Relaxed structures from a DFT study of the Si vacancy on Si-terminated B20 RhSi(111)

They can include metastable forms and reference structures, such as a clean host or a free molecule. Learned potentials proposed many of the starting structures, and made any amorphous part.

A slab (Rh45Si44), relaxed in r2SCAN with the first 42 atoms held:
89
Lattice="9.9338 5.7353 0 -9.9338 5.7353 0 0 0 24" pbc="T T F"
Rh -0.645 2.284 6.5
Rh -4.967 4.035 6.5
Rh 1.656 4.035 6.5
Rh -7.633 5.152 6.5
Rh -1.011 5.152 6.5
Rh 5.612 5.152 6.5
Rh -3.956 8.02 6.5
Rh 2.666 8.02 6.5
Rh -1.656 9.77 6.5
Si 1.656 1.659 7.34
Si -2.702 3.472 7.34
Si 3.921 3.472 7.34
Si -5.576 6.339 7.34
Si 1.046 6.339 7.34
Si 7.669 6.339 7.34
Si -1.656 7.395 7.34
Si 4.967 7.395 7.34
Si 0.609 9.207 7.34
Rh 0 0 8.15
Rh -3.311 5.735 8.15
Rh 3.311 5.735 8.15
Si -6.623 3.824 8.335
Si 0 3.824 8.335
Si 6.623 3.824 8.335
Rh -1.656 2.123 9.204
Rh -4.322 3.24 9.204
Rh 2.301 3.24 9.204
Rh -7.268 6.108 9.204
Rh -0.645 6.108 9.204
Rh 5.978 6.108 9.204
Rh -4.967 7.858 9.204
Rh 1.656 7.858 9.204
Rh -1.011 8.975 9.204
Si 0.609 1.56 10.043
Si -2.265 4.428 10.043
Si 4.358 4.428 10.043
Si -4.967 5.483 10.043
Si 1.656 5.483 10.043
Si 8.278 5.483 10.043
Si -2.702 7.295 10.043
Si 3.921 7.295 10.043
Si 1.046 10.163 10.043
Rh -6.623 3.824 10.856
Rh 0.002 3.816 10.855
Rh -3.314 9.553 10.854
Si -3.314 1.913 11.001
Si 3.312 1.915 10.998
Si -0.01 7.655 11.031
Rh -0.981 1.328 11.907
Rh -3.967 4.234 11.911
Rh 2.646 4.228 11.912
Rh -8.296 5.925 11.895
Rh -1.658 5.936 11.88
Rh 4.945 5.919 11.9
Rh -4.271 7.066 11.9
Rh 2.322 7.071 11.895
Rh -0.655 9.95 11.891
Si -1.644 3.573 12.743
Si 0.603 5.389 12.725
Si 7.226 5.362 12.741
Si 1.04 2.53 12.77
Si 5.008 3.566 12.76
Si -6.016 5.362 12.753
Si 4.339 8.275 12.768
Si 1.66 9.313 12.755
Si -2.272 8.242 12.884
Rh -6.613 7.642 13.38
Rh 6.604 7.649 13.397
Rh 0 7.668 13.455
Si 3.32 5.732 13.839
Si 9.921 5.738 13.823
Si -3.281 5.774 13.836
Rh -1.053 5.173 14.494
Rh -0.708 2.205 14.607
Rh -4.852 4.008 14.613
Rh 1.782 3.991 14.624
Rh -7.66 5.258 14.589
Rh 5.609 5.254 14.596
Rh 2.591 7.944 14.587
Rh -4.07 7.987 14.596
Rh -1.586 9.821 14.588
Si -2.639 3.566 15.233
Si -5.507 6.222 15.24
Si 1.11 6.206 15.194
Si 0.625 9.369 15.241
Si 1.513 1.629 15.289
Si 4.003 3.629 15.313
Si 7.761 6.235 15.31
Si 4.798 7.373 15.295

A slab (Rh45Si44), relaxed in r2SCAN with the first 42 atoms held:
89
Lattice="9.9338 5.7353 0 -9.9338 5.7353 0 0 0 24" pbc="T T F"
Rh -0.645 2.284 6.5
Rh -4.967 4.035 6.5
Rh 1.656 4.035 6.5
Rh -7.633 5.152 6.5
Rh -1.011 5.152 6.5
Rh 5.612 5.152 6.5
Rh -3.956 8.02 6.5
Rh 2.666 8.02 6.5
Rh -1.656 9.77 6.5
Si 1.656 1.659 7.34
Si -2.702 3.472 7.34
Si 3.921 3.472 7.34
Si -5.576 6.339 7.34
Si 1.046 6.339 7.34
Si 7.669 6.339 7.34
Si -1.656 7.395 7.34
Si 4.967 7.395 7.34
Si 0.609 9.207 7.34
Rh 0 0 8.15
Rh -3.311 5.735 8.15
Rh 3.311 5.735 8.15
Si -6.623 3.824 8.335
Si 0 3.824 8.335
Si 6.623 3.824 8.335
Rh -1.656 2.123 9.204
Rh -4.322 3.24 9.204
Rh 2.301 3.24 9.204
Rh -7.268 6.108 9.204
Rh -0.645 6.108 9.204
Rh 5.978 6.108 9.204
Rh -4.967 7.858 9.204
Rh 1.656 7.858 9.204
Rh -1.011 8.975 9.204
Si 0.609 1.56 10.043
Si -2.265 4.428 10.043
Si 4.358 4.428 10.043
Si -4.967 5.483 10.043
Si 1.656 5.483 10.043
Si 8.278 5.483 10.043
Si -2.702 7.295 10.043
Si 3.921 7.295 10.043
Si 1.046 10.163 10.043
Rh 0.008 3.822 10.838
Rh 6.62 3.831 10.838
Rh 3.306 9.553 10.838
Si -3.309 1.921 11.026
Si -6.615 7.641 11.026
Si -0.009 7.644 11.026
Rh -0.988 1.341 11.901
Rh -3.954 4.177 11.884
Rh 2.654 4.217 11.904
Rh -8.279 5.92 11.901
Rh 4.955 5.926 11.904
Rh -1.641 5.958 11.884
Rh -4.339 7.071 11.884
Rh 2.324 7.064 11.904
Rh -0.667 9.944 11.901
Si -1.656 3.622 12.724
Si 4.978 3.574 12.723
Si -5.969 5.358 12.724
Si 0.607 5.373 12.722
Si -2.309 8.226 12.724
Si 4.35 8.259 12.723
Si 1.04 2.525 12.753
Si 7.227 5.374 12.753
Si 1.666 9.307 12.753
Rh -3.321 1.923 13.449
Rh -6.608 7.65 13.449
Rh -0.005 7.633 13.45
Si 0 0 13.816
Si 3.311 5.735 13.821
Rh -0.708 2.232 14.591
Rh -5.01 3.893 14.612
Rh 1.786 3.96 14.61
Rh -7.648 5.233 14.591
Rh -0.866 5.185 14.612
Rh 5.611 5.301 14.61
Rh 2.537 7.944 14.61
Rh -4.057 8.127 14.613
Rh -1.578 9.742 14.591
Si -2.757 3.902 15.006
Si -5.177 6.173 15.006
Si -2 7.131 15.005
Si 1.479 1.595 15.281
Si 3.993 3.684 15.328
Si 1.194 6.171 15.328
Si 7.813 6.219 15.281
Si 4.747 7.351 15.328
Si 0.642 9.392 15.28

A slab (Rh45Si44), relaxed in r2SCAN with the first 42 atoms held:
89
Lattice="9.9338 5.7353 0 -9.9338 5.7353 0 0 0 24" pbc="T T F"
Rh -0.645 2.284 6.5
Rh -4.967 4.035 6.5
Rh 1.656 4.035 6.5
Rh -7.633 5.152 6.5
Rh -1.011 5.152 6.5
Rh 5.612 5.152 6.5
Rh -3.956 8.02 6.5
Rh 2.666 8.02 6.5
Rh -1.656 9.77 6.5
Si 1.656 1.659 7.34
Si -2.702 3.472 7.34
Si 3.921 3.472 7.34
Si -5.576 6.339 7.34
Si 1.046 6.339 7.34
Si 7.669 6.339 7.34
Si -1.656 7.395 7.34
Si 4.967 7.395 7.34
Si 0.609 9.207 7.34
Rh 0 0 8.15
Rh -3.311 5.735 8.15
Rh 3.311 5.735 8.15
Si -6.623 3.824 8.335
Si 0 3.824 8.335
Si 6.623 3.824 8.335
Rh -1.656 2.123 9.204
Rh -4.322 3.24 9.204
Rh 2.301 3.24 9.204
Rh -7.268 6.108 9.204
Rh -0.645 6.108 9.204
Rh 5.978 6.108 9.204
Rh -4.967 7.858 9.204
Rh 1.656 7.858 9.204
Rh -1.011 8.975 9.204
Si 0.609 1.56 10.043
Si -2.265 4.428 10.043
Si 4.358 4.428 10.043
Si -4.967 5.483 10.043
Si 1.656 5.483 10.043
Si 8.278 5.483 10.043
Si -2.702 7.295 10.043
Si 3.921 7.295 10.043
Si 1.046 10.163 10.043
Rh -6.619 3.822 10.854
Rh -0.003 3.817 10.853
Rh 6.616 3.821 10.858
Si 6.619 7.648 10.994
Si -6.61 7.652 11.023
Si -0.005 7.661 11.023
Rh -0.976 1.327 11.908
Rh -3.958 4.231 11.907
Rh 2.66 4.204 11.895
Rh -8.277 5.932 11.893
Rh -1.656 5.949 11.879
Rh 4.937 5.909 11.912
Rh -4.303 7.062 11.882
Rh 2.323 7.059 11.901
Rh -0.652 9.96 11.907
Si 1.056 2.517 12.729
Si -1.651 3.571 12.734
Si 0.608 5.4 12.699
Si 7.221 5.358 12.74
Si 1.672 9.311 12.747
Si 4.959 3.583 12.837
Si -6.001 5.366 12.76
Si -2.274 8.225 12.827
Si 4.342 8.264 12.755
Rh -6.606 7.628 13.446
Rh 6.61 7.645 13.379
Rh 0.006 7.678 13.451
Si -0.005 0.006 13.828
Si -3.242 5.788 13.843
Si 3.336 5.664 13.87
Rh 1.666 4.046 14.509
Rh -1.032 5.13 14.493
Rh -0.707 2.224 14.616
Rh -4.857 4.003 14.605
Rh -7.67 5.242 14.591
Rh 5.681 5.257 14.641
Rh 2.6 7.934 14.584
Rh -3.998 8.006 14.565
Rh -1.62 9.757 14.627
Si 1.538 1.653 15.214
Si -5.458 6.249 15.197
Si 1.087 6.243 15.166
Si 0.636 9.356 15.235
Si -2.663 3.577 15.25
Si 7.786 6.27 15.332
Si 4.815 7.383 15.254
Si -3.351 9.466 16.236
